Relaxed structures: P63mc CdSe(10-10) on Fm-3m ZrO2(111)

3 cells of CdSe(10-10) on 8 of ZrO2(111), with [0001] along [10-1]; the film is strained by +1.9% and −4.2% in the plane and +1.4% along its normal. The learned potential PET-MAD placed the film on the substrate, for up to three pairs of terminations. DFT then relaxed up to 6 Å on each side of the interface, with the rest of the substrate held and the rest of the film rigid, and the same atoms of each slab alone.

The strained slab of P63mc CdSe(10-10) alone (36 Cd and 36 Se atoms), relaxed in r2SCAN+rVV10:
72
Lattice="7.1852 0 0 0 12.4452 0 0 0 34.56" pbc="T T F"
Se 0.307 2.8 6.917
Se 0.307 6.947 6.916
Se 0.307 11.096 6.918
Cd 2.661 2.799 7.805
Cd 2.662 6.947 7.804
Cd 2.661 11.095 7.805
Cd 6.789 0.725 8.34
Cd 6.789 4.874 8.339
Cd 6.791 9.021 8.34
Se 4.067 0.725 8.498
Se 4.068 4.874 8.497
Se 4.07 9.021 8.497
Se 0.511 0.724 10.868
Se 0.511 4.872 10.868
Se 0.511 9.02 10.869
Cd 3.16 0.726 10.992
Cd 3.161 4.874 10.992
Cd 3.161 9.023 10.992
Cd 6.801 2.796 12.226
Cd 6.801 6.945 12.226
Cd 6.801 11.093 12.226
Se 4.148 2.802 12.261
Se 4.148 6.95 12.261
Se 4.148 11.098 12.261
Se 0.555 2.797 14.7
Cd 3.208 2.802 14.735
Se 0.555 6.946 14.7
Cd 3.208 6.95 14.735
Se 0.555 11.094 14.7
Cd 3.208 11.098 14.735
Cd 6.801 0.722 16.026
Cd 6.801 4.87 16.026
Cd 6.801 9.019 16.026
Se 4.148 0.727 16.061
Se 4.148 4.876 16.061
Se 4.148 9.024 16.061
Se 0.555 0.723 18.5
Cd 3.208 0.728 18.535
Se 0.555 4.872 18.5
Cd 3.208 4.876 18.535
Se 0.555 9.02 18.5
Cd 3.208 9.024 18.535
Cd 6.801 2.796 19.826
Cd 6.801 6.945 19.826
Cd 6.801 11.093 19.826
Se 4.148 2.802 19.861
Se 4.148 6.95 19.861
Se 4.148 11.098 19.861
Se 0.555 2.797 22.299
Cd 3.208 2.802 22.335
Se 0.555 6.946 22.299
Cd 3.208 6.95 22.335
Se 0.555 11.094 22.299
Cd 3.208 11.098 22.335
Cd 6.754 0.721 23.57
Cd 6.754 4.87 23.57
Cd 6.754 9.018 23.57
Se 4.103 0.728 23.693
Se 4.103 4.876 23.693
Se 4.103 9.024 23.693
Se 0.475 0.722 26.065
Se 0.475 4.871 26.065
Se 0.475 9.019 26.065
Cd 3.198 0.724 26.221
Cd 3.198 4.872 26.221
Cd 3.198 9.021 26.221
Cd 6.254 2.795 26.756
Cd 6.254 6.944 26.756
Cd 6.254 11.092 26.756
Se 3.9 2.798 27.644
Se 3.9 6.947 27.644
Se 3.9 11.095 27.644
